Relaxed structures: Pm-3m TaIr3(111) on P63/mmc Ru(0001)

1 cell of TaIr3(111) on 4 of Ru(0001), with [01-1] along [11-20]; the film is strained by −1.8% and −1.8% in the plane and +0.8% along its normal. The learned potential PET-MAD placed the film on the substrate, for up to three pairs of terminations. DFT then relaxed up to 6 Å on each side of the interface, with the rest of the substrate held and the rest of the film rigid, and the same atoms of each slab alone.

The interface (18 Ir, 24 Ru and 6 Ta atoms), relaxed in r2SCAN+rVV10:
48
Lattice="5.3983 0 0 -2.6992 4.6751 0 0 0 38.4" pbc="T T F"
Ru 0.001 1.557 7.191
Ru 2.7 1.557 7.191
Ru -1.349 3.895 7.191
Ru 1.35 3.895 7.191
Ru 1.35 0.779 9.243
Ru 4.049 0.779 9.243
Ru 0 3.117 9.243
Ru 2.699 3.117 9.243
Ru -0.001 1.557 11.394
Ru 2.699 1.557 11.394
Ru -1.35 3.895 11.394
Ru 1.349 3.895 11.394
Ru 1.346 0.787 13.523
Ru 4.033 0.787 13.521
Ru -0.007 3.119 13.517
Ru 2.689 3.113 13.523
Ru -0.005 1.576 15.646
Ru -1.333 3.884 15.637
Ru 1.331 3.888 15.646
Ru 2.701 1.556 15.664
Ru 1.339 0.777 17.729
Ru 4.046 0.779 17.729
Ru 2.695 3.124 17.729
Ru -0.005 3.118 17.786
Ir -0.001 1.557 19.95
Ir -1.358 3.899 19.947
Ir 1.349 3.895 19.95
Ta 2.696 1.558 19.981
Ir 1.344 0.777 22.216
Ir 4.049 0.777 22.217
Ta -0.003 3.117 22.209
Ir 2.696 3.119 22.216
Ir 1.347 2.337 24.473
Ir 4.046 2.337 24.471
Ir -0.003 4.674 24.471
Ta 2.697 4.675 24.511
Ir -0.001 1.558 26.74
Ta 2.7 1.556 26.74
Ir -1.35 3.894 26.741
Ir 1.351 3.893 26.739
Ir 1.351 0.777 28.995
Ir 4.049 0.778 28.995
Ir 2.698 3.115 28.994
Ta -0.001 3.114 29.071
Ir -1.332 2.343 31.211
Ir 1.337 2.344 31.213
Ta -2.696 4.673 31.195
Ir 0.005 4.655 31.213

The strained slab of Pm-3m TaIr3(111) alone (18 Ir and 6 Ta atoms), relaxed in r2SCAN+rVV10:
24
Lattice="5.3983 0 0 -2.6992 4.6751 0 0 0 25.6" pbc="T T F"
Ir -0.007 1.581 7.188
Ta 2.684 1.564 7.21
Ir -1.328 3.88 7.188
Ir 1.322 3.885 7.188
Ta -0.001 3.114 9.321
Ir 1.352 0.779 9.412
Ir 4.043 0.779 9.415
Ir 2.697 3.11 9.412
Ta 5.393 0 11.689
Ir 1.344 2.337 11.659
Ir 4.045 2.337 11.658
Ir -0.005 4.673 11.658
Ir -0.003 1.557 13.925
Ta 2.697 1.556 13.926
Ir -1.352 3.893 13.926
Ir 1.349 3.892 13.925
Ir 1.349 0.776 16.18
Ir 4.047 0.777 16.18
Ir 2.696 3.115 16.179
Ta -0.003 3.114 16.257
Ir -1.334 2.343 18.396
Ir 1.335 2.344 18.398
Ta -2.698 4.672 18.38
Ir 0.003 4.654 18.399
